Relaxed point defects in ThZr2N4 (Pnma)

Each is one defect in a periodic cell, named by the atoms that it adds and removes. Nearby atoms may have rearranged, and its site needn't be the most stable one. Unless it was free, the lattice is the bulk crystal's, which may come from another functional.

One N vacancy (N47Th12Zr24, charge +3), loosely relaxed in r2SCAN:
83
Lattice="9.843 0 0 0 9.9505 0 0 0 11.5518" pbc="T T T"
N 6.215 0.827 0.25
N 6.182 4.129 0.278
N 6.183 7.474 0.28
N 9.045 0.827 0.938
N 9.04 4.153 0.92
N 9.041 7.45 0.921
Zr 4.181 0.83 1.22
Zr 0.757 2.482 1.228
Zr 0.771 5.806 1.25
Zr 0.761 9.132 1.229
Zr 4.149 4.159 1.328
Zr 4.152 7.451 1.325
Th 7.385 2.483 1.833
Th 7.361 5.808 1.774
Th 7.383 9.125 1.824
N 2.067 0.828 1.998
N 2.074 4.133 2.009
N 2.076 7.471 2.013
N 4.72 2.486 2.477
N 4.75 5.805 2.464
N 4.72 9.127 2.479
N 9.632 2.499 3.285
N 9.667 5.806 3.31
N 9.633 9.112 3.284
N 7.02 0.822 3.735
N 7.01 4.141 3.728
N 7.008 7.464 3.729
Th 2.409 2.497 3.975
Th 2.413 9.112 3.977
Th 2.402 5.8 4.083
Zr 9.153 0.827 4.464
Zr 5.688 2.518 4.534
Zr 9.112 4.152 4.512
Zr 9.112 7.454 4.514
Zr 5.689 9.114 4.534
Zr 5.707 5.815 4.569
N 4.129 0.834 4.786
N 4.195 4.142 4.883
N 4.192 7.464 4.884
N 1.325 0.824 5.413
N 1.297 4.134 5.434
N 1.296 7.462 5.435
N 8.591 2.503 6.12
N 8.592 9.12 6.117
N 8.566 5.812 6.154
N 5.626 2.376 6.726
N 5.68 5.805 6.702
N 5.63 9.241 6.727
Zr 4.064 0.833 6.82
Zr 4.132 4.153 7.035
Zr 4.134 7.469 7.032
Zr 0.767 2.509 7.055
Zr 0.735 5.811 7.101
Zr 0.772 9.112 7.054
Th 7.528 0.836 7.403
Th 7.42 4.14 7.544
Th 7.42 7.473 7.547
N 2.864 5.811 7.838
N 2.865 2.457 7.874
N 2.867 9.159 7.877
N 0.181 0.83 8.25
N 0.225 4.134 8.276
N 0.225 7.479 8.276
N 5.156 4.123 9.052
N 5.157 7.494 9.05
N 7.726 2.477 9.478
N 7.767 5.81 9.479
N 7.719 9.145 9.47
Th 2.303 0.833 9.782
Th 2.512 4.134 9.811
Th 2.514 7.481 9.808
Zr 5.641 5.812 10.217
Zr 8.914 0.827 10.335
Zr 9.078 4.155 10.314
Zr 9.081 7.45 10.317
Zr 5.743 2.674 10.435
Zr 5.748 8.935 10.445
N 0.713 2.481 10.657
N 0.733 5.812 10.658
N 0.709 9.138 10.656
N 3.683 2.435 11.12
N 3.683 9.177 11.121
N 3.649 5.808 11.183

One N vacancy (N47Th12Zr24, charge +1), relaxed in r2SCAN:
83
Lattice="9.843 0 0 0 9.9505 0 0 0 11.5518" pbc="T T T"
N 6.182 0.832 0.389
N 6.199 4.145 0.371
N 6.194 7.47 0.376
N 9.107 0.826 0.92
N 9.104 4.128 0.895
N 9.094 7.48 0.891
Zr 4.244 0.83 1.238
Zr 0.707 2.562 1.219
Zr 0.779 5.788 1.225
Zr 0.725 9.009 1.206
Zr 4.166 4.136 1.296
Zr 4.168 7.476 1.292
Th 7.323 2.489 1.765
Th 7.33 5.806 1.757
Th 7.341 9.124 1.758
N 2.062 4.146 2.043
N 2.057 7.451 2.035
N 4.651 2.468 2.501
N 4.678 5.804 2.498
N 4.624 9.141 2.508
N 9.683 2.472 3.289
N 9.599 5.807 3.262
N 9.7 9.135 3.289
N 6.998 0.827 3.71
N 6.992 4.136 3.7
N 6.994 7.48 3.698
Th 2.432 5.799 4.002
Th 2.431 2.497 4.083
Th 2.419 9.099 4.072
Zr 9.118 0.825 4.487
Zr 9.109 4.148 4.477
Zr 5.69 5.799 4.532
Zr 9.106 7.457 4.478
Zr 5.686 9.124 4.543
Zr 5.692 2.474 4.55
N 4.175 0.837 4.892
N 4.162 4.146 4.872
N 4.166 7.469 4.87
N 1.282 0.821 5.429
N 1.285 4.14 5.397
N 1.287 7.46 5.403
N 8.577 2.496 6.125
N 8.58 5.812 6.103
N 8.577 9.123 6.126
N 5.694 2.496 6.683
N 5.688 5.803 6.673
N 5.691 9.11 6.679
Zr 4.155 0.821 7.032
Zr 4.155 4.138 7.017
Zr 4.154 7.456 7.013
Zr 0.74 2.483 7.08
Zr 0.757 5.805 7.054
Zr 0.742 9.126 7.076
Th 7.431 0.829 7.53
Th 7.429 4.149 7.507
Th 7.426 7.461 7.503
N 2.856 2.492 7.821
N 2.856 5.806 7.822
N 2.856 9.114 7.823
N 0.214 0.827 8.265
N 0.219 4.152 8.257
N 0.212 7.453 8.252
N 5.159 0.827 9.061
N 5.139 4.146 9.065
N 5.137 7.462 9.068
N 7.778 2.489 9.499
N 7.772 5.805 9.493
N 7.775 9.122 9.507
Th 2.501 0.828 9.827
Th 2.503 4.145 9.798
Th 2.506 7.457 9.793
Zr 5.674 2.5 10.243
Zr 5.676 9.104 10.244
Zr 9.082 0.826 10.325
Zr 9.07 4.148 10.288
Zr 5.662 5.801 10.264
Zr 9.072 7.454 10.28
N 0.758 2.496 10.633
N 0.759 5.806 10.64
N 0.762 9.112 10.629
N 3.656 2.476 11.198
N 3.647 5.801 11.189
N 3.652 9.134 11.209

One N vacancy (N47Th12Zr24, charge +2, atomic moments summing to 0.4 μB), relaxed in r2SCAN:
83
Lattice="9.843 0 0 0 9.9505 0 0 0 11.5518" pbc="T T T"
N 6.194 0.829 0.395
N 6.195 4.143 0.376
N 6.194 7.47 0.381
N 9.112 0.826 0.922
N 9.098 4.121 0.894
N 9.098 7.482 0.89
Zr 4.294 0.831 1.211
Zr 0.68 2.619 1.208
Zr 0.802 5.796 1.218
Zr 0.688 8.972 1.202
Zr 4.17 4.135 1.297
Zr 4.17 7.478 1.298
Th 7.328 2.49 1.768
Th 7.329 5.806 1.75
Th 7.339 9.122 1.766
N 2.051 4.145 2.02
N 2.049 7.453 2.016
N 4.629 2.463 2.507
N 4.679 5.804 2.502
N 4.605 9.148 2.515
N 9.72 2.464 3.292
N 9.611 5.805 3.26
N 9.732 9.143 3.292
N 7.001 0.825 3.704
N 6.997 4.127 3.698
N 6.997 7.482 3.696
Th 2.438 5.801 4.011
Th 2.433 2.514 4.102
Th 2.424 9.085 4.097
Zr 9.123 0.826 4.493
Zr 9.112 4.148 4.474
Zr 5.692 5.799 4.531
Zr 9.11 7.454 4.475
Zr 5.685 9.129 4.548
Zr 5.691 2.473 4.555
N 4.174 0.836 4.896
N 4.16 4.141 4.875
N 4.161 7.465 4.872
N 1.29 0.823 5.426
N 1.29 4.14 5.402
N 1.291 7.458 5.406
N 8.58 2.494 6.121
N 8.59 5.811 6.086
N 8.58 9.123 6.122
N 5.696 2.499 6.687
N 5.691 5.805 6.673
N 5.692 9.106 6.681
Zr 4.156 0.821 7.034
Zr 4.149 4.14 7.022
Zr 4.147 7.456 7.017
Zr 0.739 2.483 7.082
Zr 0.757 5.805 7.062
Zr 0.739 9.125 7.08
Th 7.429 0.829 7.531
Th 7.425 4.149 7.492
Th 7.422 7.462 7.489
N 2.855 2.493 7.818
N 2.852 5.805 7.826
N 2.855 9.115 7.82
N 0.211 0.827 8.26
N 0.206 4.152 8.256
N 0.202 7.452 8.253
N 5.154 0.827 9.062
N 5.122 4.144 9.075
N 5.121 7.463 9.077
N 7.772 2.484 9.504
N 7.768 5.805 9.496
N 7.771 9.127 9.509
Th 2.506 0.828 9.807
Th 2.5 4.146 9.803
Th 2.504 7.459 9.803
Zr 5.679 2.504 10.234
Zr 5.681 9.1 10.235
Zr 9.094 0.823 10.321
Zr 9.063 4.146 10.27
Zr 5.656 5.801 10.265
Zr 9.066 7.451 10.264
N 0.765 2.498 10.63
N 0.754 5.805 10.639
N 0.767 9.113 10.626
N 3.65 2.454 11.221
N 3.642 5.803 11.194
N 3.649 9.154 11.224

One Th vacancy (N48Th11Zr24, charge -4), relaxed in r2SCAN:
83
Lattice="9.843 0 0 0 9.9505 0 0 0 11.5518" pbc="T T T"
N 6.181 0.827 0.391
N 6.191 4.142 0.402
N 6.189 7.465 0.403
N 9.095 0.828 0.788
N 9.091 4.146 0.898
N 9.092 7.459 0.896
Zr 0.777 2.476 1.188
Zr 0.766 5.809 1.244
Zr 0.778 9.14 1.187
Zr 4.176 0.834 1.291
Zr 4.18 4.146 1.291
Zr 4.182 7.472 1.291
Th 7.397 2.478 1.735
Th 7.401 9.131 1.737
Th 7.334 5.803 1.753
N 2.051 0.828 2.033
N 2.061 4.139 2.059
N 2.06 7.467 2.06
N 4.644 2.479 2.514
N 4.685 5.805 2.495
N 4.639 9.129 2.516
N 9.572 2.456 3.24
N 9.57 9.155 3.239
N 9.626 5.806 3.252
N 6.96 0.827 3.687
N 6.978 4.152 3.682
N 6.978 7.457 3.683
Th 2.398 2.472 4.026
Th 2.414 5.803 4.011
Th 2.397 9.135 4.023
Zr 5.673 2.485 4.523
Zr 9.089 4.112 4.465
Zr 9.088 7.495 4.47
Zr 5.671 9.131 4.519
Zr 8.978 0.828 4.641
Zr 5.7 5.808 4.556
N 4.141 4.16 4.842
N 4.142 7.449 4.841
N 4.174 0.832 4.907
N 1.218 0.829 5.414
N 1.289 4.143 5.381
N 1.293 7.462 5.383
N 8.642 2.598 6.012
N 8.647 9.018 6.015
N 8.538 5.812 6.137
N 5.64 2.584 6.637
N 5.64 9.023 6.634
N 5.661 5.8 6.674
Zr 4.135 4.15 6.979
Zr 4.134 7.449 6.976
Zr 4.509 0.823 7.098
Zr 0.741 2.464 7.059
Zr 0.674 5.802 7.057
Zr 0.744 9.139 7.056
Th 7.442 3.942 7.516
Th 7.441 7.675 7.517
N 2.857 2.533 7.81
N 2.82 5.805 7.827
N 2.866 9.081 7.803
N 0.173 4.129 8.229
N 0.178 7.479 8.23
N 0.415 0.826 8.334
N 5.138 4.134 9.089
N 5.137 7.475 9.089
N 4.974 0.828 9.198
N 7.797 5.804 9.57
Th 2.499 0.83 9.745
N 7.793 2.569 9.671
N 7.794 9.041 9.666
Th 2.52 4.142 9.794
Th 2.526 7.466 9.793
Zr 8.982 0.829 10.096
Zr 5.698 5.806 10.234
Zr 5.671 2.482 10.28
Zr 9.085 4.161 10.311
Zr 9.094 7.451 10.31
Zr 5.674 9.13 10.283
N 0.829 2.548 10.626
N 0.824 5.804 10.646
N 0.827 9.063 10.627
N 3.668 2.512 11.234
N 3.684 5.803 11.204
N 3.666 9.088 11.233

One Zr vacancy (N48Th12Zr23, charge -4), relaxed in r2SCAN:
83
Lattice="9.843 0 0 0 9.9505 0 0 0 11.5518" pbc="T T T"
N 6.207 0.828 0.435
N 6.214 4.135 0.364
N 6.213 7.469 0.363
N 9.119 0.828 0.844
N 9.063 4.144 0.93
N 9.061 7.456 0.933
Zr 4.15 0.826 1.245
Zr 0.752 2.469 1.211
Zr 0.755 9.144 1.217
Zr 4.161 4.141 1.283
Zr 0.752 5.806 1.254
Zr 4.164 7.463 1.284
Th 7.323 2.481 1.805
Th 7.329 5.805 1.774
Th 7.328 9.128 1.806
N 2.063 4.146 2.042
N 2.061 7.456 2.041
N 2.055 0.826 2.059
N 4.73 2.512 2.426
N 4.73 9.099 2.426
N 4.685 5.805 2.492
N 9.578 2.47 3.277
N 9.617 5.804 3.283
N 9.572 9.141 3.274
N 6.984 4.161 3.702
N 6.984 7.44 3.7
N 6.964 0.825 3.779
Th 2.402 2.458 4.035
Th 2.435 5.804 4.031
Th 2.405 9.151 4.04
Zr 9.094 4.132 4.481
Zr 9.093 7.47 4.478
Zr 9.062 0.829 4.582
Zr 5.599 2.456 4.566
Zr 5.7 5.811 4.577
Zr 5.596 9.168 4.565
N 4.144 0.827 4.667
N 4.131 4.133 4.874
N 4.129 7.475 4.875
N 1.249 0.825 5.407
N 1.267 4.144 5.401
N 1.265 7.459 5.398
N 8.602 2.491 6.125
N 8.586 5.81 6.081
N 8.602 9.126 6.128
N 5.815 2.674 6.641
N 5.813 8.937 6.638
N 5.707 5.802 6.679
Zr 0.741 2.51 7.084
Zr 4.174 4.083 7.063
Zr 0.769 5.806 7.062
Zr 4.176 7.533 7.065
Zr 0.741 9.102 7.081
Th 7.01 0.833 7.516
Th 7.465 4.152 7.504
Th 7.471 7.467 7.503
N 2.746 2.741 7.944
N 2.846 5.804 7.851
N 2.748 8.873 7.938
N 0.143 4.184 8.244
N 0.139 7.427 8.243
N 0.482 0.829 8.302
N 5.182 4.147 9.081
N 5.178 7.47 9.084
N 5.233 0.831 9.16
Th 2.818 0.834 9.381
N 7.793 2.465 9.486
N 7.794 9.154 9.488
N 7.773 5.807 9.573
Th 2.461 4.152 9.826
Th 2.46 7.47 9.828
Zr 9.225 0.826 10.207
Zr 5.716 2.527 10.316
Zr 9.034 4.138 10.341
Zr 5.659 5.809 10.254
Zr 9.033 7.47 10.345
Zr 5.715 9.092 10.32
N 0.748 2.564 10.65
N 0.724 5.809 10.676
N 0.743 9.047 10.654
N 3.683 2.482 11.165
N 3.67 5.811 11.209
N 3.683 9.138 11.17

One Zr vacancy (N48Th12Zr23, charge -3, atomic moments summing to 0.7 μB), relaxed in r2SCAN:
83
Lattice="9.843 0 0 0 9.9505 0 0 0 11.5518" pbc="T T T"
N 6.201 0.826 0.445
N 6.209 4.122 0.39
N 6.207 7.481 0.385
N 9.123 0.829 0.836
N 9.068 4.141 0.923
N 9.065 7.459 0.927
Zr 4.137 0.826 1.245
Zr 0.768 2.467 1.19
Zr 0.768 9.143 1.198
Zr 4.165 4.141 1.294
Zr 0.754 5.806 1.25
Zr 4.169 7.463 1.296
Th 7.358 2.472 1.783
Th 7.329 5.804 1.776
Th 7.361 9.138 1.785
N 2.061 4.141 2.046
N 2.059 7.462 2.045
N 2.046 0.826 2.06
N 4.675 2.484 2.488
N 4.688 5.805 2.498
N 4.672 9.126 2.488
N 9.594 2.476 3.276
N 9.613 5.805 3.279
N 9.586 9.137 3.272
N 6.981 4.157 3.708
N 6.979 7.449 3.707
N 6.973 0.826 3.763
Th 2.384 2.483 4.012
Th 2.437 5.805 4.037
Th 2.393 9.127 4.014
Zr 9.096 4.136 4.483
Zr 9.096 7.468 4.48
Zr 9.061 0.827 4.575
Zr 5.669 2.522 4.557
Zr 5.693 5.805 4.588
Zr 5.673 9.089 4.558
N 4.172 0.828 4.654
N 4.14 4.147 4.877
N 4.139 7.466 4.879
N 1.28 0.827 5.391
N 1.266 4.147 5.396
N 1.264 7.458 5.393
N 8.593 2.489 6.115
N 8.58 5.812 6.084
N 8.593 9.126 6.115
N 5.797 2.662 6.626
N 5.793 8.95 6.627
N 5.708 5.802 6.688
Zr 0.742 2.513 7.081
Zr 4.16 4.089 7.062
Zr 0.762 5.806 7.065
Zr 4.162 7.527 7.064
Zr 0.743 9.099 7.078
Th 7.009 0.832 7.519
Th 7.46 4.149 7.509
Th 7.466 7.468 7.511
N 2.845 5.804 7.845
N 2.741 2.741 7.943
N 2.743 8.872 7.936
N 0.13 4.182 8.236
N 0.127 7.43 8.235
N 0.473 0.828 8.29
N 5.172 4.147 9.088
N 5.168 7.468 9.09
N 5.229 0.832 9.165
Th 2.81 0.833 9.378
N 7.787 2.464 9.487
N 7.789 9.155 9.488
N 7.766 5.807 9.579
Th 2.466 4.152 9.83
Th 2.466 7.471 9.831
Zr 9.224 0.827 10.195
Zr 5.71 2.525 10.324
Zr 9.039 4.139 10.333
Zr 5.656 5.81 10.253
Zr 9.038 7.47 10.339
Zr 5.71 9.094 10.327
N 0.752 2.563 10.635
N 0.747 9.048 10.64
N 0.728 5.81 10.671
N 3.678 2.484 11.182
N 3.671 5.81 11.237
N 3.678 9.137 11.186

One interstitial N atom (N49Th12Zr24, charge +1, atomic moments summing to 1.5 μB), loosely relaxed in r2SCAN:
85
Lattice="9.843 0 0 0 9.9505 0 0 0 11.5518" pbc="T T T"
N 6.196 4.145 0.35
N 6.22 7.468 0.337
N 6.198 0.842 0.352
N 9.076 0.84 0.877
N 9.069 4.121 0.874
N 2.102 7.426 0.914
N 9.058 7.463 0.901
Zr 0.786 2.48 1.2
Zr 0.65 5.685 1.227
Zr 0.664 9.224 1.217
Zr 4.173 0.838 1.263
Zr 4.171 4.148 1.261
Zr 4.34 7.47 1.253
Th 7.342 2.494 1.728
Th 7.313 5.801 1.763
Th 7.325 9.132 1.762
N 2.048 0.812 2.018
N 2.046 4.16 2.013
N 2.08 7.482 2.232
N 4.669 2.49 2.483
N 4.709 5.813 2.465
N 4.709 9.116 2.469
N 9.617 2.491 3.259
N 9.613 5.811 3.268
N 9.602 9.119 3.265
N 6.977 0.827 3.707
N 6.98 4.151 3.706
N 6.98 7.461 3.725
Th 2.415 2.492 3.99
Th 2.428 5.771 4.1
Th 2.435 9.157 4.099
Zr 9.089 0.84 4.47
Zr 5.683 2.489 4.516
Zr 9.086 4.135 4.473
Zr 9.095 7.467 4.482
Zr 5.692 5.816 4.554
Zr 5.696 9.114 4.551
N 4.15 0.821 4.861
N 4.15 4.163 4.861
N 4.156 7.465 4.884
N 1.266 0.835 5.39
N 1.267 4.135 5.394
N 1.27 7.458 5.41
N 8.572 2.493 6.087
N 8.568 5.811 6.111
N 8.571 9.123 6.108
N 5.678 2.487 6.65
N 5.689 5.796 6.675
N 5.692 9.129 6.675
Zr 4.159 0.833 7.008
Zr 0.748 2.489 7.039
Zr 4.157 4.142 7.008
Zr 0.723 5.811 7.083
Zr 4.126 7.462 7.056
Zr 0.726 9.117 7.082
Th 7.42 0.833 7.493
Th 7.419 4.143 7.492
Th 7.41 7.465 7.496
N 2.849 2.488 7.808
N 2.844 5.793 7.805
N 2.846 9.134 7.804
N 0.194 0.839 8.229
N 0.192 4.132 8.228
N 0.189 7.463 8.259
N 5.154 0.841 9.034
N 5.158 4.131 9.031
N 5.141 7.464 9.047
N 7.768 2.487 9.47
N 7.775 5.807 9.478
N 7.774 9.123 9.48
Th 2.501 0.826 9.78
Th 2.499 4.141 9.78
Th 2.466 7.461 9.915
Zr 5.673 2.484 10.245
Zr 5.674 5.78 10.21
Zr 5.673 9.136 10.216
Zr 9.068 0.832 10.271
Zr 9.065 4.139 10.272
Zr 9.025 7.458 10.302
N 0.755 2.488 10.62
N 0.732 5.762 10.606
N 0.737 9.161 10.608
N 3.704 5.738 11.139
N 3.648 2.481 11.186
N 3.701 9.179 11.151

One interstitial N atom (N49Th12Zr24, charge +3), loosely relaxed in r2SCAN:
85
Lattice="9.843 0 0 0 9.9505 0 0 0 11.5518" pbc="T T T"
N 6.152 4.107 0.313
N 6.231 0.777 0.383
N 6.24 7.437 0.382
N 9.101 0.817 0.931
N 9.112 4.128 0.888
Zr 1.156 5.728 1.037
N 9.318 7.327 1.138
Zr 0.76 2.527 1.225
Zr 4.206 0.805 1.321
Zr 4.148 4.083 1.27
Zr 4.161 7.461 1.31
Zr 0.848 9.259 1.262
Th 7.124 5.673 1.691
Th 7.361 2.436 1.763
Th 7.298 9.075 1.815
N 2.093 0.845 2.046
N 2.099 4.098 2.071
N 2.121 7.453 2.092
N 9.144 6.997 2.436
N 4.714 2.48 2.498
N 4.779 5.78 2.458
N 4.765 9.103 2.49
N 9.738 5.959 2.973
N 9.613 2.518 3.288
N 9.726 9.188 3.319
N 6.983 0.841 3.714
N 6.995 4.178 3.705
N 6.905 7.51 3.91
Th 2.411 2.5 4.033
Th 2.495 5.82 4.052
Th 2.382 9.124 4.07
Zr 9.098 0.849 4.493
Zr 5.674 2.501 4.539
Zr 9.044 4.059 4.57
Zr 5.755 5.845 4.587
Zr 9.003 7.591 4.601
Zr 5.668 9.139 4.579
N 4.138 0.856 4.882
N 4.152 4.167 4.87
N 4.112 7.458 4.879
N 1.226 4.218 5.365
N 1.213 7.452 5.411
N 1.253 0.845 5.46
N 8.559 2.561 6.049
N 8.527 5.831 6.093
N 8.555 9.139 6.089
N 5.68 2.492 6.699
N 5.662 5.816 6.725
N 5.658 9.13 6.722
Zr 4.116 0.832 7.017
Zr 4.155 4.152 6.993
Zr 0.705 5.809 7.024
Zr 4.098 7.458 7.001
Zr 0.738 2.478 7.08
Zr 0.729 9.154 7.096
Th 7.383 0.847 7.547
Th 7.336 7.483 7.543
Th 7.414 4.168 7.568
N 2.825 2.513 7.802
N 2.816 5.812 7.793
N 2.814 9.117 7.816
N 0.174 4.15 8.234
N 0.159 0.84 8.262
N 0.128 7.471 8.272
N 5.086 0.82 9.09
N 5.088 4.151 9.08
N 5.055 7.463 9.109
N 7.752 2.475 9.503
N 7.709 5.807 9.497
N 7.744 9.116 9.479
Th 2.489 4.13 9.712
Th 2.518 0.836 9.842
Th 2.548 7.479 9.782
Zr 5.644 5.8 10.231
Zr 9.134 7.443 10.189
Zr 9.04 0.805 10.333
Zr 5.647 2.496 10.257
Zr 9.066 4.116 10.319
Zr 5.668 9.139 10.282
N 0.739 5.806 10.546
N 0.753 2.48 10.63
N 0.707 9.078 10.68
N 3.643 2.481 11.203
N 3.632 9.122 11.231
N 3.486 5.803 11.277

One interstitial N atom (N49Th12Zr24, charge -1), loosely relaxed in r2SCAN:
85
Lattice="9.843 0 0 0 9.9505 0 0 0 11.5518" pbc="T T T"
N 6.198 0.808 0.378
N 6.219 4.136 0.372
N 6.218 7.436 0.372
N 2.092 0.823 0.888
N 9.06 0.804 0.927
N 9.078 4.147 0.921
N 9.086 7.426 0.92
Zr 0.788 5.798 1.245
Zr 4.234 0.811 1.326
Zr 0.758 2.483 1.282
Zr 4.19 4.132 1.281
Zr 4.187 7.438 1.28
Zr 0.753 9.116 1.278
Th 7.338 2.471 1.773
Th 7.355 5.79 1.755
Th 7.335 9.09 1.778
N 2.075 4.123 2.068
N 2.073 7.448 2.066
N 2.051 0.813 2.315
N 4.731 2.477 2.494
N 4.694 5.788 2.504
N 4.733 9.098 2.491
N 9.575 2.474 3.306
N 9.623 5.79 3.299
N 9.577 9.103 3.309
N 6.991 4.13 3.75
N 6.985 0.812 3.767
N 6.989 7.445 3.751
Th 2.431 5.783 4.023
Th 2.438 2.48 4.115
Th 2.435 9.084 4.109
Zr 9.098 0.81 4.517
Zr 9.103 4.132 4.506
Zr 5.708 5.799 4.537
Zr 9.097 7.439 4.505
Zr 5.703 2.478 4.574
Zr 5.695 9.123 4.576
N 4.167 0.811 4.926
N 4.167 4.119 4.891
N 4.168 7.457 4.889
N 1.277 0.807 5.449
N 1.275 4.136 5.418
N 1.275 7.431 5.418
N 8.578 5.797 6.143
N 8.583 2.48 6.155
N 8.579 9.117 6.155
N 5.708 2.473 6.7
N 5.698 5.793 6.666
N 5.707 9.108 6.703
Zr 4.186 4.129 7.037
Zr 4.181 7.437 7.033
Zr 4.117 0.807 7.103
Zr 0.743 2.47 7.115
Zr 0.758 5.795 7.058
Zr 0.743 9.116 7.112
Th 7.418 0.824 7.526
Th 7.446 4.146 7.549
Th 7.449 7.449 7.55
N 2.866 2.5 7.823
N 2.873 5.792 7.821
N 2.863 9.08 7.827
N 0.192 0.816 8.282
N 0.221 4.148 8.255
N 0.217 7.435 8.254
N 5.215 4.153 9.037
N 5.21 7.433 9.038
N 5.151 0.818 9.084
N 7.795 2.474 9.517
N 7.79 5.791 9.497
N 7.799 9.11 9.518
Th 2.517 4.138 9.798
Th 2.522 7.454 9.8
Th 2.458 0.821 10.039
Zr 9.037 0.815 10.317
Zr 5.673 2.493 10.259
Zr 9.092 4.128 10.339
Zr 5.703 5.797 10.265
Zr 9.092 7.449 10.337
Zr 5.675 9.1 10.255
N 0.748 2.537 10.621
N 0.745 9.053 10.619
N 0.772 5.792 10.662
N 3.731 2.606 11.143
N 3.735 8.988 11.144
N 3.673 5.794 11.199

One interstitial N atom (N49Th12Zr24, charge -3), loosely relaxed in r2SCAN:
85
Lattice="9.843 0 0 0 9.9505 0 0 0 11.5518" pbc="T T T"
N 6.162 0.832 0.304
N 6.162 7.467 0.305
N 6.168 4.15 0.381
N 9.022 0.854 0.895
N 9.005 4.141 0.911
N 9.022 7.432 0.893
Zr 4.079 0.771 1.253
Zr 0.741 2.505 1.314
Zr 4.176 4.142 1.329
Zr 0.74 5.78 1.316
Zr 4.087 7.51 1.257
Zr 0.689 9.118 1.252
N 2.675 9.111 1.301
Th 7.258 9.119 1.696
Th 7.314 2.476 1.755
Th 7.317 5.811 1.755
N 2.044 4.143 2.068
N 2 1.175 2.284
N 1.992 7.113 2.29
N 4.986 9.121 2.446
N 4.713 2.478 2.493
N 4.712 5.81 2.497
N 9.491 2.509 3.28
N 9.484 5.781 3.277
N 9.669 9.118 3.325
N 7 0.849 3.785
N 6.957 4.144 3.754
N 7.001 7.444 3.784
Th 2.394 9.113 3.961
Th 2.456 2.49 4.056
Th 2.455 5.788 4.054
Zr 9.106 0.83 4.482
Zr 5.699 2.494 4.54
Zr 9.081 4.142 4.503
Zr 5.702 5.813 4.541
Zr 9.104 7.451 4.485
Zr 5.723 9.128 4.535
N 4.171 0.799 4.868
N 4.181 4.147 4.91
N 4.171 7.489 4.869
N 1.261 0.816 5.437
N 1.235 4.142 5.449
N 1.263 7.461 5.442
N 8.577 9.125 6.147
N 8.575 2.499 6.166
N 8.578 5.803 6.166
N 5.703 2.495 6.67
N 5.705 5.795 6.671
N 5.71 9.119 6.687
Zr 4.19 0.811 6.997
Zr 4.191 4.135 7.031
Zr 4.187 7.46 6.996
Zr 0.764 9.121 7.036
Zr 0.754 2.496 7.058
Zr 0.757 5.802 7.061
Th 7.442 0.835 7.541
Th 7.442 7.464 7.542
Th 7.437 4.15 7.557
N 2.877 2.488 7.811
N 2.879 5.805 7.818
N 2.878 9.122 7.785
N 0.275 0.835 8.271
N 0.271 4.144 8.291
N 0.276 7.457 8.273
N 5.255 0.877 8.983
N 5.249 7.42 8.99
N 5.177 4.148 9.063
N 7.833 9.12 9.45
N 7.799 2.501 9.501
N 7.797 5.793 9.501
Th 2.493 0.832 9.755
Th 2.5 4.149 9.83
Th 2.495 7.47 9.76
Zr 5.69 9.12 10.196
Zr 9.101 0.829 10.327
Zr 5.675 2.47 10.272
Zr 9.092 4.14 10.345
Zr 5.674 5.818 10.273
Zr 9.103 7.455 10.327
N 0.743 9.123 10.619
N 0.767 2.498 10.67
N 0.767 5.795 10.668
N 3.741 9.134 10.817
N 3.652 2.469 11.177
N 3.649 5.83 11.178

One interstitial N atom (N49Th12Zr24, charge +2, atomic moments summing to 0.7 μB), loosely relaxed in r2SCAN:
85
Lattice="9.843 0 0 0 9.9505 0 0 0 11.5518" pbc="T T T"
N 6.152 4.08 0.31
N 6.231 0.76 0.386
N 6.249 7.42 0.387
N 9.116 0.799 0.926
N 9.11 4.093 0.865
Zr 1.049 5.743 1.092
N 9.317 7.389 1.07
Zr 0.753 2.509 1.217
Zr 0.867 9.222 1.244
Zr 4.203 0.791 1.323
Zr 4.149 4.077 1.268
Zr 4.178 7.443 1.319
Th 7.175 5.633 1.698
Th 7.36 2.408 1.756
Th 7.324 9.041 1.815
N 2.098 0.847 2.05
N 2.083 4.113 2.064
N 2.13 7.433 2.11
N 9.005 7.033 2.393
N 4.714 2.476 2.492
N 4.778 5.767 2.46
N 4.766 9.098 2.493
N 9.584 5.919 2.999
N 9.616 2.523 3.289
N 9.748 9.223 3.338
N 6.992 0.838 3.716
N 6.98 4.144 3.727
Th 2.411 2.504 4.035
N 6.906 7.514 3.955
Th 2.489 5.828 4.053
Th 2.383 9.136 4.076
Zr 9.099 0.868 4.508
Zr 5.683 2.508 4.534
Zr 9.051 4.102 4.532
Zr 5.747 5.845 4.577
Zr 9.041 7.599 4.557
Zr 5.673 9.147 4.575
N 4.129 0.857 4.881
N 4.145 4.158 4.873
N 4.111 7.455 4.887
N 1.221 4.221 5.363
N 1.215 7.458 5.414
N 1.259 0.866 5.47
N 8.566 2.569 6.066
N 8.539 5.824 6.1
N 8.56 9.151 6.101
N 5.678 2.491 6.694
N 5.663 5.821 6.716
N 5.655 9.14 6.72
Zr 4.111 0.841 7.01
Zr 4.153 4.153 6.996
Zr 0.711 5.815 7.029
Zr 4.106 7.464 7.01
Zr 0.738 2.486 7.075
Zr 0.723 9.153 7.096
Th 7.384 0.855 7.536
Th 7.412 4.175 7.532
Th 7.363 7.486 7.516
N 2.831 2.518 7.815
N 2.824 5.812 7.803
N 2.816 9.123 7.818
N 0.193 4.16 8.245
N 0.163 0.846 8.257
N 0.132 7.471 8.274
N 5.09 0.815 9.092
N 5.105 4.153 9.073
N 5.067 7.468 9.109
N 7.753 2.474 9.492
N 7.73 5.811 9.497
N 7.751 9.113 9.485
Th 2.487 4.141 9.737
Th 2.519 0.839 9.84
Th 2.541 7.481 9.796
Zr 5.647 5.814 10.237
Zr 9.112 7.424 10.231
Zr 9.047 0.789 10.326
Zr 5.647 2.507 10.255
Zr 9.062 4.097 10.303
Zr 5.674 9.145 10.286
N 0.762 2.473 10.624
N 0.749 5.81 10.574
N 0.722 9.089 10.665
N 3.644 2.491 11.197
N 3.633 9.124 11.241
N 3.546 5.81 11.253
